Relaxed structures from a DFT study of the etch step Cl2(g) → Cl (on 1 Mg) + Cl (on 1 O) (Cl2 breaking its Cl-Cl bond) on bare MgO(100)

They can include metastable forms, forms that only their symmetry keeps from distorting, and reference structures, such as a clean host or a free molecule. Many lattices were held, and may come from another functional. Learned potentials proposed many of the starting structures, and made any amorphous part.

A slab (2 Cl, 48 Mg and 48 O atoms), relaxed in r2SCAN+rVV10 with the first 32 atoms held:
98
Lattice="11.8655 0 0 0 11.8655 0 0 0 22.5" pbc="T T F"
O 1.464 1.476 6
O 4.431 1.476 6
O 7.397 1.476 6
O 10.364 1.476 6
Mg 2.948 2.96 6.04
Mg 5.915 2.96 6.04
Mg 8.881 2.96 6.04
Mg 11.847 2.96 6.04
O 1.464 4.442 6
O 4.431 4.442 6
O 7.397 4.442 6
O 10.364 4.442 6
Mg 2.948 5.926 6.04
Mg 5.915 5.926 6.04
Mg 8.881 5.926 6.04
Mg 11.847 5.926 6.04
O 1.464 7.408 6
O 4.431 7.408 6
O 7.397 7.408 6
O 10.364 7.408 6
Mg 2.948 8.892 6.04
Mg 5.915 8.892 6.04
Mg 8.881 8.892 6.04
Mg 11.847 8.892 6.04
O 1.464 10.375 6
O 4.431 10.375 6
O 7.397 10.375 6
O 10.364 10.375 6
Mg 2.948 11.859 6.04
Mg 5.915 11.859 6.04
Mg 8.881 11.859 6.04
Mg 11.847 11.859 6.04
O 2.943 -0.001 8.12
Mg 1.463 1.475 8.086
Mg 4.432 1.475 8.119
Mg 7.398 1.477 8.115
Mg 10.363 1.475 8.119
O 2.943 2.955 8.12
O 5.912 2.959 8.115
O 8.881 2.96 8.113
O 11.852 2.956 8.12
Mg 1.464 4.443 8.119
Mg 4.435 4.447 8.113
Mg 7.398 4.442 8.116
Mg 10.361 4.446 8.113
O 2.948 5.924 8.114
O 5.915 5.926 8.113
O 8.88 5.926 8.113
O 11.847 5.924 8.114
Mg 1.465 7.411 8.114
Mg 4.432 7.409 8.116
Mg 7.398 7.41 8.115
Mg 10.363 7.409 8.116
O 2.949 8.893 8.113
O 5.914 8.892 8.113
O 8.881 8.892 8.113
O 11.846 8.892 8.113
Mg 1.464 10.374 8.119
Mg 4.434 10.373 8.114
Mg 7.398 10.374 8.115
Mg 10.362 10.374 8.115
O 5.913 11.859 8.115
O 8.881 11.858 8.114
O 11.852 11.863 8.122
O 1.475 1.49 10.226
O 4.426 1.478 10.229
O 7.397 1.476 10.228
O 10.368 1.479 10.219
Mg 2.977 2.99 10.194
Mg 5.921 2.96 10.192
Mg 8.876 2.959 10.191
Mg 11.82 2.988 10.2
O 1.465 4.438 10.23
O 4.436 4.448 10.225
O 7.397 4.443 10.227
O 10.359 4.447 10.226
Mg 2.949 5.932 10.192
Mg 5.915 5.928 10.19
Mg 8.88 5.928 10.191
Mg 11.845 5.932 10.192
O 1.465 7.408 10.223
O 4.431 7.409 10.227
O 7.397 7.408 10.227
O 10.364 7.409 10.228
Mg 2.946 8.889 10.191
Mg 5.917 8.891 10.191
Mg 8.879 8.891 10.191
Mg 11.849 8.889 10.192
O 1.466 10.38 10.217
O 4.435 10.371 10.225
O 7.397 10.376 10.225
O 10.359 10.37 10.226
Mg 2.975 11.832 10.2
Mg 11.818 11.831 10.214
Mg 5.918 11.858 10.192
Mg 8.878 11.859 10.192
Cl 1.25 1.199 12.434
Cl 0.985 0.851 14.525

A slab (2 Cl, 48 Mg and 48 O atoms), relaxed in r2SCAN+rVV10 with the first 32 atoms held:
98
Lattice="11.8655 0 0 0 11.8655 0 0 0 22.5" pbc="T T F"
O 1.464 1.476 6
O 4.431 1.476 6
O 7.397 1.476 6
O 10.364 1.476 6
Mg 2.948 2.96 6.04
Mg 5.915 2.96 6.04
Mg 8.881 2.96 6.04
Mg 11.847 2.96 6.04
O 1.464 4.442 6
O 4.431 4.442 6
O 7.397 4.442 6
O 10.364 4.442 6
Mg 2.948 5.926 6.04
Mg 5.915 5.926 6.04
Mg 8.881 5.926 6.04
Mg 11.847 5.926 6.04
O 1.464 7.408 6
O 4.431 7.408 6
O 7.397 7.408 6
O 10.364 7.408 6
Mg 2.948 8.892 6.04
Mg 5.915 8.892 6.04
Mg 8.881 8.892 6.04
Mg 11.847 8.892 6.04
O 1.464 10.375 6
O 4.431 10.375 6
O 7.397 10.375 6
O 10.364 10.375 6
Mg 2.948 11.859 6.04
Mg 5.915 11.859 6.04
Mg 8.881 11.859 6.04
Mg 11.847 11.859 6.04
Mg 1.462 1.465 7.999
O 0.006 0.025 8.145
O 2.935 0.028 8.136
O 8.88 0.001 8.11
Mg 4.437 1.473 8.125
Mg 7.402 1.473 8.111
Mg 10.363 1.464 8.133
O 0.01 2.932 8.148
O 5.906 2.958 8.117
O 8.888 2.956 8.118
Mg 7.4 4.449 8.115
Mg 1.462 4.455 8.13
Mg 4.444 4.462 8.108
Mg 10.351 4.464 8.111
O 2.952 5.911 8.112
O 5.915 5.924 8.11
O 8.874 5.919 8.105
O 11.848 5.907 8.115
Mg 1.445 7.43 8.131
Mg 4.428 7.413 8.119
Mg 7.404 7.412 8.112
Mg 10.378 7.427 8.134
O 2.955 8.899 8.114
O 5.915 8.89 8.107
O 8.869 8.886 8.104
O 11.848 8.897 8.1
Mg 10.366 10.338 8.123
Mg 1.447 10.351 8.142
Mg 4.442 10.357 8.11
Mg 7.405 10.365 8.117
O 5.908 11.862 8.116
O 2.923 2.933 8.15
O 4.404 1.48 10.242
O 7.398 1.475 10.226
O 10.401 1.477 10.244
Mg 5.938 2.965 10.192
Mg 8.866 2.962 10.195
Mg 3.041 3.058 10.201
Mg 11.756 3.053 10.202
O 1.467 4.408 10.243
O 7.396 4.439 10.224
O 4.454 4.461 10.225
O 10.343 4.453 10.223
Mg 5.922 5.941 10.192
Mg 8.879 5.939 10.191
Mg 2.948 5.957 10.195
Mg 11.84 5.968 10.211
O 1.483 7.385 10.191
O 4.434 7.41 10.223
O 7.391 7.406 10.22
O 10.343 7.383 10.195
Mg 2.923 8.878 10.22
Mg 5.923 8.884 10.192
Mg 8.893 8.88 10.211
O 1.5 10.444 10.187
O 4.46 10.359 10.22
O 7.39 10.374 10.221
O 10.309 10.372 10.17
Mg 11.751 11.717 10.235
Mg 3.045 11.759 10.194
Mg 5.938 11.844 10.193
Mg 8.868 11.838 10.193
O 1.479 1.51 10.498
Mg 11.834 8.862 10.503
Cl 1.452 1.384 12.214
Cl 0.034 9.106 12.843
